Relaxed surfaces of Na2MgSiO4 (Pc)

Miller indices refer to the conventional cell with roughly a = 5.2 Å, b = 5.5 Å, c = 8.8 Å, beta = 126.8°. A slab's termination, or an adsorbate's site, needn't be the most stable one. Unless it was free, the lattice is the bulk crystal's, which may come from another functional.

A (010) slab (4 Mg, 8 Na, 16 O and 4 Si atoms), relaxed in r2SCAN:
32
Lattice="5.2463 0 0 0.0199 6.9853 0 0 0 24.0879" pbc="T T F"
Na 5.258 6.869 7.425
O 3.023 6.541 7.5
O 3.269 3.822 7.922
Mg 5.119 3.537 8.082
O 0.947 5.045 8.283
Na 2.664 1.599 8.351
Si 2.584 5.258 8.359
O 0.303 1.792 8.729
O 2.966 5.465 9.963
Si 5.181 1.691 10.343
Na 0.046 5.355 10.383
O 3.574 1.503 10.524
Na 2.642 3.49 10.919
O 0.706 0.433 11.02
O 0.351 3.117 11.049
Mg 2.606 6.955 11.126
Mg 5.22 3.462 12.962
O 2.984 6.61 13.039
O 3.339 3.926 13.068
Na 0.029 6.983 13.169
O 0.961 4.996 13.564
Na 2.659 1.863 13.705
Si 2.568 5.184 13.745
O 0.333 1.972 14.125
O 2.936 5.285 15.359
Si 5.197 1.765 15.729
Na 0.05 5.092 15.737
O 3.56 1.552 15.805
Mg 2.486 0.045 16.006
O 0.636 0.329 16.166
O 0.39 3.048 16.588
Na 2.625 3.376 16.663

A (011) slab (6 Mg, 12 Na, 24 O and 6 Si atoms), relaxed in r2SCAN with the first 16 atoms held:
48
Lattice="5.2463 0 0 0.0199 8.8859 0 0 0 27.0829" pbc="T T F"
Na 2.633 0.367 11.728
O 0.299 0.777 11.885
Na 5.252 7.414 12.153
O 2.97 6.977 12.305
Na 2.619 3.42 12.725
O 0.337 3.17 13.114
Si 5.156 1.589 13.258
O 3.539 1.517 13.495
O 0.926 6.216 13.821
Si 2.543 6.463 13.807
O 3.285 5.057 14.195
Mg 5.185 4.641 14.344
O 0.652 0.88 14.533
Mg 2.552 0.637 14.902
O 2.932 7.606 14.92
Na 0.02 7.662 15.355
Na 2.708 5.705 7.476
O 0.432 6.12 7.677
Na 0.078 3.89 7.756
O 3.087 3.58 8.054
Na 2.633 0.061 8.429
O 0.474 8.563 8.893
Si 5.241 6.996 8.962
O 3.595 7.002 9.163
O 0.986 2.777 9.507
Si 2.603 3.058 9.496
Mg 5.225 1.205 9.954
O 3.329 1.645 9.952
O 0.654 6.326 10.332
Mg 2.577 6.103 10.538
O 2.925 4.188 10.679
Na 0.011 4.225 10.895
Na 2.581 3.652 15.754
O 0.336 4.12 16.237
Na 5.194 1.883 16.42
O 2.816 1.476 16.719
Na 2.532 6.734 16.977
O 0.251 6.503 17.451
Si 5.077 4.918 17.563
O 3.453 4.817 17.687
Si 2.43 0.917 18.216
O 0.796 0.695 18.298
Mg 5.02 8.016 18.452
O 3.186 8.39 18.529
Mg 2.341 3.817 18.795
O 0.503 4.233 18.895
O 2.825 2.066 19.327
Na 5.067 2.22 19.673

A (100) slab (12 Mg, 24 Na, 48 O and 12 Si atoms), relaxed in r2SCAN with the first 36 atoms held:
96
Lattice="8.748 0 0 0 10.9847 0 0 0 27.3876" pbc="T T F"
Na 7.002 1.812 11.599
Na 2.628 3.681 11.599
Na 7.002 7.304 11.599
Na 2.628 9.173 11.599
O 2.233 1.581 12.436
O 6.607 3.912 12.436
O 2.233 7.073 12.436
O 6.607 9.404 12.436
Mg 4.074 1.018 12.588
Mg 8.448 4.474 12.588
Mg 4.074 6.51 12.588
Mg 8.448 9.967 12.588
O 8.525 0.858 13.144
O 4.151 4.634 13.144
O 8.525 6.351 13.144
O 4.151 10.126 13.144
Si 1.097 1.722 13.605
Si 5.471 3.77 13.605
Si 1.097 7.214 13.605
Si 5.471 9.263 13.605
O 5.069 2.189 13.789
O 0.695 3.303 13.789
O 5.069 7.681 13.789
O 0.695 8.796 13.789
Na 6.802 1.009 14.703
Na 2.428 4.483 14.703
Na 6.802 6.502 14.703
Na 2.428 9.975 14.703
O 1.725 1.158 15.008
O 6.099 4.335 15.008
O 1.725 6.65 15.008
O 6.099 9.827 15.008
Na 3.844 1.812 15.788
Na 8.218 3.681 15.788
Na 3.844 7.304 15.788
Na 8.218 9.173 15.788
Na 0.751 6.843 7.769
Na 5.125 9.635 7.769
O 4.975 7.311 8.048
O 0.601 9.166 8.048
O 4.968 1.164 8.118
O 0.594 4.328 8.118
Mg 6.737 1.076 8.773
Mg 2.363 4.416 8.773
Mg 6.413 6.514 9.015
Mg 2.039 9.963 9.015
O 2.639 6.31 9.056
O 7.013 10.167 9.056
O 2.651 0.707 9.322
O 7.025 4.785 9.322
Si 3.934 7.27 9.299
Si 8.308 9.208 9.299
Si 4.009 1.577 9.371
Si 8.383 3.915 9.371
O 7.978 2.317 9.484
O 3.604 3.175 9.484
O 7.871 7.65 9.571
O 3.497 8.827 9.571
Na 0.965 1.302 10.609
Na 5.339 4.19 10.609
O 4.851 6.702 10.583
O 0.477 9.776 10.583
O 4.919 1.232 10.729
O 0.545 4.261 10.729
Na 0.962 6.56 10.68
Na 5.336 9.917 10.68
O 7.912 1.656 16.468
O 3.538 3.836 16.468
O 7.862 6.85 16.67
O 3.488 9.627 16.67
Mg 0.956 1.063 16.8
Mg 5.33 4.429 16.8
Mg 0.998 6.53 16.869
Mg 5.372 9.948 16.869
O 5.289 6.351 17.122
O 0.915 10.126 17.122
O 5.569 0.855 17.347
O 1.195 4.638 17.347
Si 6.913 1.717 17.776
Si 2.539 3.775 17.776
Si 6.639 7.052 17.778
Si 2.265 9.425 17.778
O 2.037 7.804 17.872
O 6.411 8.673 17.872
O 2.102 2.186 17.978
O 6.476 3.306 17.978
Na 3.898 0.94 18.818
Na 8.272 4.552 18.818
Na 3.66 6.668 18.844
Na 8.034 9.81 18.844
O 7.712 1.111 19.046
O 3.338 4.381 19.046
O 6.906 6.288 19.176
O 2.532 10.189 19.176
Na 1.108 0.964 19.667
Na 5.482 4.528 19.667

A (10-2) slab (6 Mg, 12 Na, 24 O and 6 Si atoms), relaxed in r2SCAN with the first 16 atoms held:
48
Lattice="5.4924 0 0 0 8.7241 0 0 0 26.3904" pbc="T T F"
Na 1.812 0.221 11.611
Na 3.681 4.583 11.611
O 3.912 0.915 12.223
O 1.581 5.277 12.223
Na 1.009 3.146 12.668
Na 4.483 7.508 12.668
O 4.335 3.243 13.428
O 1.158 7.605 13.428
Si 3.77 1.721 13.64
Si 1.722 6.083 13.64
O 2.189 1.786 14.078
O 3.303 6.148 14.078
Mg 1.018 0.355 14.698
Mg 4.474 4.717 14.698
O 4.634 0.91 14.78
O 0.858 5.272 14.78
Na 3.696 1.594 7.653
Na 1.797 5.956 7.653
O 1.57 2.222 7.861
O 3.922 6.584 7.861
Na 0.981 0.254 8.726
Na 4.512 4.616 8.726
O 4.304 0.143 9.23
O 1.188 4.505 9.23
Si 1.721 2.958 9.305
Si 3.771 7.32 9.305
O 3.331 2.991 9.715
O 2.161 7.353 9.715
O 0.877 2.096 10.436
O 4.615 6.458 10.436
Mg 4.461 1.607 10.542
Mg 1.032 5.969 10.542
Na 1.803 3.357 15.909
Na 3.69 7.719 15.909
O 3.966 3.952 16.356
O 1.527 8.314 16.356
Na 4.439 1.885 17.112
Na 1.054 6.247 17.112
O 1.2 1.878 17.642
O 4.292 6.24 17.642
Si 1.699 0.329 17.821
Si 3.793 4.691 17.821
O 3.288 0.302 18.172
O 2.205 4.664 18.172
Mg 0.983 3.385 18.781
Mg 4.51 7.747 18.781
O 4.677 3.877 18.899
O 0.815 8.239 18.899
